Relaxed structures: P-4m2 Si3Ge(112) [diamond structure (110)] on R-3m KErTe2(10-14)

3 cells of Si3Ge(112) on 3 of KErTe2(10-14), with [20-1] along [20-2-1]; the film is strained by +1.0% and −0.9% in the plane and +0.1% along its normal. The learned potential PET-MAD placed the film on the substrate, for up to three pairs of terminations. DFT then relaxed up to 6 Å on each side of the interface, with the rest of the substrate held and the rest of the film rigid, and the same atoms of each slab alone.

The interface (Er18Ge36H12K18Si108Te36), relaxed in r2SCAN+rVV10:
228
Lattice="0 9.585 0 -13.2855 0 0 0 0 56" pbc="T T F"
Te -8.856 1.958 6.983
Te -4.427 1.958 6.983
Te 0.001 1.958 6.983
K -11.068 8.835 7.12
K -6.639 8.835 7.12
K -2.211 8.835 7.12
Te -8.858 6.11 7.377
Te -4.43 6.11 7.377
Te -0.001 6.11 7.377
Er -11.072 3.94 7.499
Er -6.644 3.94 7.499
Er -2.215 3.94 7.499
K -8.857 1.347 10.462
K -4.428 1.347 10.462
K 0 1.347 10.462
Te -11.074 4.013 10.471
Te -6.645 4.013 10.471
Te -2.217 4.013 10.471
Er -8.86 6.192 10.483
Er -4.432 6.192 10.483
Er -0.003 6.192 10.483
Te -11.073 8.303 10.649
Te -6.645 8.303 10.649
Te -2.216 8.303 10.649
Te -8.857 6.12 13.602
Te -4.428 6.12 13.602
Te 0 6.12 13.602
K -11.071 3.447 13.776
K -6.643 3.447 13.776
K -2.214 3.447 13.776
Er -11.071 8.239 13.776
Er -6.643 8.239 13.776
Er -2.214 8.239 13.776
Te -8.857 0.774 13.951
Te -4.428 0.774 13.951
Te 0 0.774 13.951
Te -11.071 8.166 16.845
Te -6.643 8.166 16.845
Te -2.214 8.166 16.845
Er -8.857 0.7 17.02
Er -4.428 0.7 17.02
Er 0 0.7 17.02
K -8.857 5.493 17.02
K -4.428 5.493 17.02
K 0 5.493 17.02
Te -11.071 2.82 17.195
Te -6.643 2.82 17.195
Te -2.214 2.82 17.195
Te -8.799 0.642 20.028
Te -0.007 0.622 20.048
Te -4.437 0.636 20.131
Er -11.054 2.739 20.204
Er -6.587 2.785 20.315
Er -2.234 2.76 20.276
K -11.065 7.544 20.303
K -6.626 7.542 20.328
K -2.196 7.563 20.305
Te -13.252 4.86 20.466
Te -8.847 4.863 20.561
Te -4.414 4.939 20.632
Te -11.045 2.358 23.133
K -8.854 9.408 23.224
Te -2.268 2.562 23.258
Te -6.545 2.62 23.463
Er -13.242 4.397 23.488
K -0.008 9.555 23.455
Er -8.965 4.426 23.632
Er -4.334 4.788 23.823
Te -1.82 6.731 23.829
K -4.318 9.419 24.026
Te -11.131 6.716 24.065
Te -6.94 6.654 24.217
Ge -8.348 0.218 26.246
Ge -12.562 3.428 26.192
Si -1.623 0.176 26.331
Si -10.184 4.005 26.309
Ge -3.99 6.561 26.395
Si -1.758 7.39 26.438
Si -3.593 4.163 26.46
Si -10.204 6.345 26.468
Si -8.08 7.39 26.482
Si -12.847 1.155 26.829
Si -5.682 3.239 26.782
Si -6.217 0.983 26.893
Ge -0.391 6.453 28.209
Si -11.445 7.321 28.244
Si -11.415 0.098 28.33
Si -2.562 0.932 28.341
Si -0.329 4.04 28.299
Ge -4.763 0.013 28.447
Si -9.193 0.904 28.405
Ge -9.282 3.284 28.374
Si -2.562 3.281 28.366
Si -7.096 4.173 28.375
Si -7.051 6.518 28.41
Si -4.847 7.226 28.472
Si -8.134 0.086 30.316
Ge -1.491 0.083 30.299
Si -12.544 0.923 30.276
Si -5.941 0.911 30.347
Si -12.573 3.292 30.286
Ge -5.899 3.304 30.295
Si -10.369 4.088 30.326
Si -3.659 4.109 30.276
Ge -10.399 6.492 30.267
Si -3.673 6.467 30.331
Si -8.166 7.312 30.308
Si -1.46 7.263 30.255
Ge -11.45 0.097 32.246
Si -4.815 0.09 32.235
Si -9.215 0.916 32.222
Si -9.244 3.285 32.235
Ge -2.593 3.292 32.246
Si -0.358 4.111 32.222
Ge -7.022 6.487 32.246
Si -0.387 6.48 32.235
Si -4.786 7.306 32.222
Si -2.61 0.892 32.259
Si -7.039 4.087 32.259
Si -11.467 7.282 32.259
Ge -8.134 0.09 34.186
Si -1.499 0.083 34.175
Si -12.58 0.885 34.2
Si -5.898 0.908 34.162
Ge -12.563 3.285 34.186
Si -5.928 3.278 34.175
Si -10.327 4.104 34.162
Si -3.723 4.08 34.2
Si -10.356 6.473 34.175
Ge -3.706 6.48 34.186
Si -8.151 7.275 34.2
Si -1.47 7.298 34.162
Si -11.469 0.076 36.116
Ge -4.818 0.082 36.127
Si -9.263 0.877 36.14
Si -2.582 0.901 36.103
Ge -9.246 3.277 36.127
Si -2.611 3.271 36.116
Si -7.011 4.096 36.103
Si -0.406 4.072 36.14
Si -7.04 6.466 36.116
Ge -0.389 6.472 36.127
Si -11.439 7.291 36.103
Si -4.835 7.267 36.14
Si -12.552 0.894 38.043
Si -3.695 4.089 38.043
Si -8.123 7.284 38.043
Si -8.152 0.068 38.056
Ge -1.502 0.075 38.067
Si -5.947 0.87 38.081
Si -12.581 3.263 38.056
Ge -5.93 3.27 38.067
Si -10.376 4.065 38.081
Ge -10.359 6.465 38.067
Si -3.724 6.458 38.056
Si -1.519 7.26 38.081
Ge -11.471 0.067 40.008
Si -4.836 0.061 39.997
Si -9.235 0.886 39.984
Si -2.631 0.862 40.021
Si -9.265 3.256 39.997
Ge -2.614 3.262 40.008
Si -7.06 4.057 40.021
Si -0.378 4.081 39.984
Ge -7.043 6.457 40.008
Si -0.408 6.451 39.997
Si -11.488 7.252 40.021
Si -4.807 7.276 39.984
Ge -8.155 0.06 41.948
Si -1.52 0.053 41.937
Si -5.919 0.879 41.924
Si -5.948 3.248 41.937
Ge -12.583 3.255 41.948
Si -10.348 4.074 41.924
Si -10.377 6.443 41.937
Ge -3.726 6.45 41.948
Si -1.491 7.269 41.924
Si -12.6 0.855 41.961
Si -3.743 4.05 41.961
Si -8.172 7.245 41.961
Si -11.484 0.06 43.874
Ge -4.828 0.061 43.883
Si -9.28 0.854 43.9
Si -2.595 0.89 43.855
Ge -9.257 3.256 43.883
Si -2.627 3.255 43.874
Si -0.423 4.049 43.9
Si -7.024 4.085 43.855
Si -7.055 6.45 43.874
Ge -0.4 6.451 43.883
Si -4.851 7.244 43.9
Si -11.452 7.28 43.855
Si -8.155 0.057 45.802
Ge -1.513 0.069 45.823
Si -12.561 0.89 45.795
Si -5.958 0.863 45.83
Si -12.584 3.252 45.802
Ge -5.942 3.264 45.823
Si -10.386 4.058 45.83
Si -3.704 4.085 45.795
Si -3.727 6.447 45.802
Ge -10.37 6.459 45.823
Si -8.132 7.28 45.795
Si -1.529 7.253 45.83
Si -4.838 0.042 47.719
Ge -11.455 0.064 47.733
Si -9.231 0.888 47.714
Si -2.658 0.882 47.749
Si -9.266 3.237 47.719
Ge -2.598 3.259 47.733
Si -7.086 4.077 47.749
Si -0.373 4.083 47.714
Si -0.409 6.432 47.719
Ge -7.026 6.454 47.733
Si -11.515 7.272 47.749
Si -4.802 7.278 47.714
H -8.504 0.411 48.931
H -5.567 0.497 48.943
H -12.932 3.606 48.931
H -9.996 3.692 48.943
H -4.075 6.801 48.931
H -1.139 6.887 48.943
H -1.929 0.388 48.955
H -12.195 0.595 48.971
H -6.357 3.583 48.955
H -3.338 3.79 48.971
H -10.786 6.778 48.955
H -7.767 6.985 48.971

The strained slab of P-4m2 Si3Ge(112) [diamond structure (110)] alone (Ge36H12Si108), relaxed in r2SCAN+rVV10:
156
Lattice="0 9.585 0 -13.2855 0 0 0 0 36" pbc="T T F"
Ge -8.391 0.175 6.585
Ge -12.82 3.37 6.585
Ge -3.962 6.564 6.585
Si -1.585 0.126 6.845
Si -6.013 3.321 6.845
Si -10.442 6.516 6.845
Si -6.338 1.077 7.421
Si -10.767 4.271 7.421
Si -1.909 7.466 7.421
Si -12.868 1.118 7.466
Si -4.011 4.313 7.466
Si -8.44 7.509 7.467
Si -9.143 0.873 8.846
Si -2.577 0.953 8.811
Si -7.005 4.147 8.811
Si -0.287 4.067 8.845
Si -11.434 7.343 8.811
Si -4.715 7.263 8.845
Si -11.369 0.103 8.903
Ge -4.796 0.075 8.888
Ge -9.225 3.271 8.888
Si -2.512 3.298 8.903
Si -6.941 6.493 8.904
Ge -0.368 6.465 8.887
Si -8.113 0.105 10.819
Ge -1.503 0.12 10.802
Si -12.535 0.935 10.806
Si -12.542 3.3 10.819
Ge -5.931 3.315 10.803
Si -3.677 4.13 10.806
Ge -10.36 6.51 10.802
Si -3.685 6.495 10.819
Si -8.107 7.325 10.806
Si -5.911 0.91 10.857
Si -10.34 4.104 10.857
Si -1.483 7.3 10.856
Si -9.197 0.928 12.749
Si -0.34 4.123 12.749
Si -4.769 7.318 12.749
Ge -11.433 0.11 12.774
Si -4.798 0.103 12.762
Si -2.593 0.904 12.787
Si -9.227 3.298 12.762
Ge -2.576 3.305 12.774
Si -7.021 4.099 12.787
Ge -7.004 6.5 12.774
Si -0.369 6.493 12.762
Si -11.45 7.294 12.787
Ge -8.117 0.102 14.714
Si -1.482 0.095 14.703
Si -12.562 0.897 14.727
Si -5.881 0.921 14.69
Ge -12.545 3.297 14.714
Si -5.91 3.29 14.703
Si -10.309 4.116 14.69
Si -3.705 4.092 14.727
Si -10.339 6.485 14.703
Ge -3.688 6.492 14.714
Si -8.134 7.287 14.727
Si -1.452 7.311 14.69
Si -11.451 0.088 16.643
Si -2.565 0.913 16.631
Si -2.594 3.283 16.643
Si -6.993 4.108 16.631
Si -7.023 6.478 16.643
Si -11.422 7.303 16.631
Ge -4.801 0.095 16.655
Si -9.246 0.889 16.668
Ge -9.229 3.29 16.655
Si -0.389 4.085 16.668
Ge -0.372 6.485 16.655
Si -4.818 7.28 16.668
Si -8.135 0.08 18.584
Ge -1.484 0.087 18.595
Si -12.534 0.906 18.571
Si -5.93 0.882 18.608
Si -12.563 3.275 18.584
Ge -5.913 3.282 18.595
Si -10.358 4.077 18.608
Si -3.677 4.101 18.571
Ge -10.341 6.477 18.595
Si -3.706 6.47 18.584
Si -8.106 7.296 18.571
Si -1.501 7.272 18.608
Ge -11.454 0.08 20.536
Si -4.819 0.073 20.524
Si -9.218 0.898 20.511
Si -2.614 0.875 20.549
Si -9.247 3.268 20.524
Ge -2.597 3.275 20.536
Si -7.042 4.069 20.549
Si -0.361 4.093 20.511
Ge -7.025 6.47 20.536
Si -0.39 6.463 20.524
Si -11.471 7.264 20.549
Si -4.789 7.288 20.511
Ge -8.137 0.072 22.476
Si -1.503 0.065 22.465
Si -12.583 0.867 22.489
Si -5.902 0.891 22.452
Ge -12.566 3.267 22.476
Si -5.931 3.26 22.465
Si -10.33 4.086 22.452
Si -3.726 4.062 22.489
Si -10.36 6.455 22.465
Ge -3.709 6.462 22.476
Si -8.155 7.257 22.489
Si -1.473 7.281 22.452
Si -11.466 0.072 24.402
Ge -4.811 0.073 24.411
Si -9.262 0.866 24.428
Si -2.578 0.903 24.382
Ge -9.239 3.268 24.411
Si -2.609 3.267 24.402
Si -7.006 4.098 24.382
Si -0.405 4.061 24.428
Si -7.038 6.462 24.402
Ge -0.382 6.463 24.411
Si -11.435 7.293 24.382
Si -4.834 7.256 24.428
Si -8.138 0.069 26.33
Si -12.543 0.902 26.323
Si -12.566 3.264 26.33
Si -3.686 4.097 26.323
Si -3.709 6.459 26.33
Si -8.115 7.292 26.323
Ge -1.496 0.081 26.35
Si -5.94 0.875 26.358
Ge -5.924 3.276 26.35
Si -10.369 4.07 26.358
Ge -10.353 6.471 26.35
Si -1.512 7.265 26.358
Si -4.82 0.054 28.247
Si -9.213 0.901 28.242
Si -9.249 3.249 28.247
Si -0.356 4.096 28.242
Si -0.392 6.444 28.247
Si -4.785 7.291 28.242
Ge -11.437 0.076 28.261
Si -2.64 0.894 28.276
Ge -2.58 3.271 28.261
Si -7.069 4.089 28.276
Ge -7.009 6.466 28.261
Si -11.497 7.284 28.276
H -8.486 0.423 29.458
H -1.911 0.401 29.482
H -5.55 0.51 29.471
H -12.178 0.607 29.498
H -12.915 3.618 29.458
H -6.34 3.596 29.482
H -9.979 3.705 29.471
H -3.321 3.802 29.498
H -10.768 6.791 29.482
H -4.058 6.813 29.458
H -1.121 6.9 29.471
H -7.75 6.997 29.498
